Relaxed surfaces of CrSbO4 (I41md)

Miller indices refer to the conventional cell with roughly a = 6.5 Å, c = 6.1 Å. A slab's termination, or an adsorbate's site, needn't be the most stable one. Unless it was free, the lattice is the bulk crystal's, which may come from another functional.

A (100) slab (8 Cr, 32 O and 8 Sb atoms), relaxed in r2SCAN:
48
Lattice="6.1215 0 0 0 6.5075 0 0 0 26.5875" pbc="T T F"
O 0.006 3.254 7.142
O 3.021 3.254 7.094
Sb 4.563 3.254 8.23
O 1.521 1.239 8.317
O 4.58 1.198 8.315
Cr 1.552 3.254 8.289
O 1.521 5.269 8.317
O 4.58 5.31 8.315
Cr 0.028 0 8.535
Sb 3.02 0 8.543
O 3.115 3.254 9.632
O 6.096 3.254 9.638
O 0.017 0 10.422
O 3.043 0 10.478
O 1.528 1.993 11.644
Cr 3.111 3.254 11.581
Sb 6.085 3.254 11.586
O 1.528 4.514 11.644
Cr 4.628 0 11.719
O 4.598 1.973 11.672
O 4.598 4.535 11.672
Sb 1.494 0 11.761
O 3.066 0 12.967
O 6.111 0 12.98
O 0.005 3.254 13.621
O 3.05 3.254 13.608
Sb 4.555 3.254 14.827
O 1.537 1.281 14.915
O 4.589 1.261 14.944
Cr 1.568 3.254 14.868
O 1.537 5.226 14.915
O 4.589 5.247 14.944
Cr 0.05 0 15.007
Sb 3.025 0 15.001
O 6.104 3.254 16.11
O 3.078 3.254 16.166
O 3.035 0 16.95
O 0.054 0 16.956
Sb 6.081 3.254 18.044
Cr 3.089 3.254 18.052
Cr 4.613 0 18.299
O 4.582 2.015 18.271
O 1.519 2.056 18.273
O 1.519 4.452 18.273
O 4.582 4.492 18.271
Sb 1.502 0 18.358
O 3.067 0 19.446
O 6.082 0 19.494

A (110) slab (6 Cr, 24 O and 6 Sb atoms), relaxed in r2SCAN:
36
Lattice="5.5265 0 0 -2.1363 5.0969 0 0 0 27.5842" pbc="T T F"
O 1.508 0.886 7.06
O 3.131 3.437 7.072
Sb -2.026 5.064 8.015
Cr 1.756 2.492 8.059
O 0.023 1.781 8.852
O 1.758 4.372 8.874
O 2.828 1.783 9.467
O -0.945 4.317 9.481
Sb 2.811 0.01 10.346
Cr 4.456 2.497 10.32
O 4.383 0.762 11.231
O 0.548 3.306 11.206
O 3.316 3.304 11.748
O 1.617 0.767 11.769
Sb 1.739 2.561 12.639
Cr 3.387 5.048 12.643
O 0.138 1.758 13.519
O 1.798 4.305 13.529
O 2.902 1.758 14.065
O -0.965 4.305 14.055
Sb -1.024 2.561 14.945
Cr 0.624 5.048 14.941
O 4.38 0.767 15.815
O 0.553 3.304 15.836
O 1.62 0.762 16.354
O 3.311 3.306 16.379
Sb 0.048 0.01 17.238
Cr 1.693 2.497 17.264
O 0.065 1.783 18.117
O 1.819 4.317 18.104
O 2.787 1.781 18.732
O -1.006 4.372 18.71
Cr -1.007 2.492 19.525
Sb 0.738 5.065 19.57
O 4.271 0.887 20.524
O 0.368 3.437 20.512

A (310) slab (10 Cr, 40 O and 10 Sb atoms), relaxed in r2SCAN with the first 24 atoms held:
60
Lattice="6.1215 0 0 -3.0607 10.2893 0 0 0 25.1507" pbc="T T F"
Cr -1.492 9.26 10.629
Sb 1.492 9.26 10.629
O -1.526 7.381 11.256
O 1.519 7.357 11.264
O 0.005 2.684 11.479
O 3.05 2.692 11.504
Sb -0.038 6.174 11.658
Cr 3.099 6.174 11.658
O 0.005 9.663 11.837
O 3.05 9.655 11.813
O 1.519 4.99 12.053
O 4.596 4.966 12.061
Sb 1.492 3.087 12.687
Cr 4.629 3.087 12.687
O 1.519 1.183 13.322
O 4.596 1.208 13.314
O 3.066 6.8 13.537
O -0.011 6.808 13.562
Cr 3.099 0 13.716
Sb 6.083 0 13.716
O 0.005 3.489 13.895
O 3.05 3.481 13.871
O -1.541 9.106 14.111
O 1.535 9.082 14.119
O -1.55 9.312 6.995
O 1.477 9.324 6.986
O 2.968 4.638 7.445
O 0.014 4.791 7.405
Cr -0.017 8.277 7.579
Sb 3.018 8.327 7.565
O -1.593 7.01 7.804
O 1.55 6.989 7.858
Cr 1.568 5.136 8.459
Sb 4.592 5.139 8.496
O 4.657 3.195 9.159
O 1.427 3.269 9.178
O -0.002 8.877 9.399
O 3.047 8.869 9.455
Sb 3.006 2.104 9.588
Cr 0.019 2.09 9.708
O 3.099 5.516 9.768
O 0.011 5.576 9.771
O 1.474 0.844 9.945
O 4.621 0.85 9.938
Sb -1.558 7.24 14.811
Cr 1.531 7.24 14.815
O -1.48 5.28 15.428
O 1.42 5.328 15.406
O -0.023 0.615 15.59
O 3.082 0.637 15.587
Cr 0.004 4.079 15.673
Sb 3.001 4.154 15.757
O 2.974 7.533 15.934
O -0.015 7.617 15.902
O 1.451 2.935 16.284
O 4.624 2.978 16.311
Cr 1.527 1.087 16.82
Sb 4.551 1.072 16.871
O -0.012 1.094 17.988
O 3.003 1.191 18.011
